Relaxed structures: Pnma Sr3SiO(010) on P21/c TaON(100)

1 cell of Sr3SiO(010) on 2 of TaON(100), with [001] along [011]; the film is strained by +2.9% and +0.0% in the plane and −0.6% along its normal. The learned potential PET-MAD placed the film on the substrate, for up to three pairs of terminations. DFT then relaxed up to 6 Å on each side of the interface, with the rest of the substrate held and the rest of the film rigid, and the same atoms of each slab alone.

The interface (32 N, 42 O, 10 Si, 30 Sr and 32 Ta atoms), relaxed in r2SCAN+rVV10:
146
Lattice="5.0313 5.1739 0 -5.0313 5.1739 0 0 0 60.48" pbc="T T F"
O 1.349 2.797 7.801
O -3.862 5.383 7.801
O 1.169 5.383 7.801
O 1.348 7.971 7.801
Ta 0.358 3.987 8.946
Ta -2.874 6.575 8.943
Ta 2.157 6.575 8.943
Ta 0.358 9.161 8.946
N -1.252 2.757 9.537
N -1.264 5.346 9.534
N 3.767 5.346 9.534
N -1.252 7.931 9.537
N 1.22 2.645 10.289
N -3.737 5.233 10.288
N 1.295 5.233 10.288
N 1.22 7.819 10.289
Ta -0.277 1.399 10.903
Ta -2.238 3.986 10.901
Ta 2.793 3.986 10.901
Ta -0.277 6.573 10.903
O -1.636 2.288 12.029
O -0.88 4.875 12.028
O 4.152 4.875 12.028
O -1.636 7.462 12.029
O 0.858 1.373 12.682
O -3.372 3.96 12.68
O 1.659 3.96 12.68
O 0.857 6.547 12.682
Ta 0.225 4.829 13.786
Ta -2.74 7.416 13.786
Ta 2.291 7.416 13.786
Ta 0.225 10.003 13.786
N -1.226 3.582 14.517
N -1.29 6.169 14.517
N 3.742 6.169 14.517
N -1.226 8.756 14.517
N 1.226 3.473 15.076
N -3.742 6.06 15.076
N 1.29 6.06 15.076
N 1.226 8.647 15.076
Ta -0.225 2.226 15.807
Ta -2.291 4.813 15.807
Ta 2.74 4.813 15.807
Ta -0.225 7.4 15.807
O -1.652 3.083 16.931
O -0.864 5.67 16.931
O 4.168 5.67 16.931
O -1.652 8.257 16.931
O 0.864 2.208 17.549
O -3.379 4.795 17.549
O 1.652 4.795 17.549
O 0.864 7.382 17.549
Ta 0.225 0.478 18.673
Ta -2.74 3.065 18.673
Ta 2.291 3.065 18.673
Ta 0.225 5.652 18.673
N -1.29 1.818 19.405
N -1.226 4.405 19.405
N 3.805 4.405 19.405
N -1.29 6.992 19.405
N 1.29 1.709 19.964
N -3.805 4.296 19.964
N 1.226 4.296 19.964
N 1.29 6.883 19.964
Ta -0.225 3.049 20.695
Ta -2.291 5.636 20.695
Ta 2.74 5.636 20.695
Ta -0.225 8.223 20.695
O -0.864 1.322 21.815
O -1.651 3.91 21.812
O 3.365 3.906 21.81
O -0.857 6.495 21.813
O 0.889 8.196 22.443
O 0.872 3.019 22.452
O -3.373 5.619 22.457
O 1.639 5.606 22.46
Ta 0.247 1.319 23.561
Ta -2.739 3.905 23.572
Ta 2.241 3.908 23.585
Ta 0.245 6.492 23.562
N -1.275 2.634 24.215
N -1.198 5.206 24.217
N 3.818 5.197 24.18
N -1.288 7.819 24.19
N -3.777 5.172 24.925
N 1.255 7.754 24.928
N 1.252 2.564 24.952
N 1.256 5.181 24.958
Ta -2.201 6.473 25.467
Ta 2.829 6.516 25.466
Ta -0.282 9.085 25.477
Ta -0.269 3.904 25.684
O -1.52 2.569 26.739
O -1.556 5.15 26.71
O 3.906 5.187 26.769
O -1.131 7.712 26.763
O 0.605 3.897 27.447
Sr 2.682 3.878 28.469
Sr -0.322 5.924 28.535
Sr -0.317 1.87 28.611
Sr 0.84 9.046 30.487
Si 2.484 6.343 30.593
Si -2.565 6.528 30.563
Sr 2.623 3.842 32.536
Sr 0 6.253 32.628
O 0.225 8.94 32.856
Sr 0.186 1.263 32.986
O 0.187 3.804 33.132
Sr -2.26 3.682 33.202
Sr 0.582 4.023 35.424
Si -2.36 6.429 35.423
Si 2.673 6.473 35.423
Sr -0.001 8.596 35.423
Sr -0.004 1.176 37.634
Sr -2.266 4.034 37.622
O 0.247 3.761 37.921
O 0.249 8.932 37.922
Sr 2.762 3.49 38.222
Sr 0.505 6.347 38.208
Sr -0.082 3.498 40.419
Si 2.854 6.224 40.42
Si -2.182 6.268 40.42
Sr 0.502 9.269 40.421
Sr 2.762 3.488 42.617
Sr 0.504 6.347 42.632
O 0.248 3.761 42.917
O 0.247 8.932 42.918
Sr -0.005 1.175 43.205
Sr -2.265 4.033 43.221
Sr 0.582 4.023 45.417
Si -2.36 6.429 45.416
Si 2.673 6.473 45.416
Sr -0.001 8.596 45.416
Sr -0.046 1.189 47.589
Sr -2.243 4.082 47.576
O 0.216 3.697 47.879
O 0.302 8.966 47.941
Sr 2.737 3.443 48.269
Sr 0.542 6.313 48.261
Si -2.029 6.238 50.306
Si 2.854 5.929 50.373
Sr 0.59 9.471 50.405
Sr -0.397 3.272 50.624
Sr 0.482 6.121 52.404
Sr 2.592 3.292 52.501
O 0.525 3.94 52.641

The strained slab of Pnma Sr3SiO(010) alone (10 O, 10 Si and 30 Sr atoms), relaxed in r2SCAN+rVV10:
50
Lattice="5.0313 5.1739 0 -5.0313 5.1739 0 0 0 38.4" pbc="T T F"
O 0.541 3.922 6.971
Sr 2.611 3.274 7.148
Sr 0.521 6.103 7.244
Sr -0.362 3.252 9.012
Si 2.858 5.904 9.276
Si -2.006 6.232 9.318
Sr 0.611 9.433 9.261
Sr 2.746 3.432 11.372
Sr 0.539 6.283 11.383
O 0.233 3.678 11.744
O 0.318 8.942 11.677
Sr -0.014 1.159 12.048
Sr -2.223 4.031 12.059
Sr 0.6 3.996 14.205
Si -2.342 6.401 14.205
Si 2.692 6.445 14.204
Sr 0.018 8.569 14.204
Sr 0.014 1.148 16.415
Sr -2.248 4.006 16.403
O 0.266 3.733 16.702
O 0.267 8.904 16.703
Sr 2.78 3.463 17.003
Sr 0.523 6.319 16.989
Sr -0.063 3.47 19.201
Si -2.164 6.24 19.201
Si 2.872 6.197 19.201
Sr 0.52 9.242 19.202
Sr 2.78 3.461 21.399
Sr 0.522 6.319 21.413
O 0.267 3.733 21.699
O 0.265 8.904 21.699
Sr 0.013 1.147 21.987
Sr -2.247 4.005 22.002
Sr 0.6 3.996 24.198
Si -2.342 6.401 24.198
Si 2.692 6.445 24.197
Sr 0.018 8.569 24.197
Sr -0.028 1.161 26.371
Sr -2.224 4.054 26.357
O 0.234 3.669 26.66
O 0.321 8.938 26.723
Sr 0.56 6.285 27.043
Sr 2.755 3.415 27.05
Si -2.011 6.21 29.087
Si 2.872 5.902 29.154
Sr 0.608 9.444 29.187
Sr -0.378 3.244 29.405
Sr 0.5 6.093 31.185
Sr 2.611 3.264 31.282
O 0.543 3.912 31.423
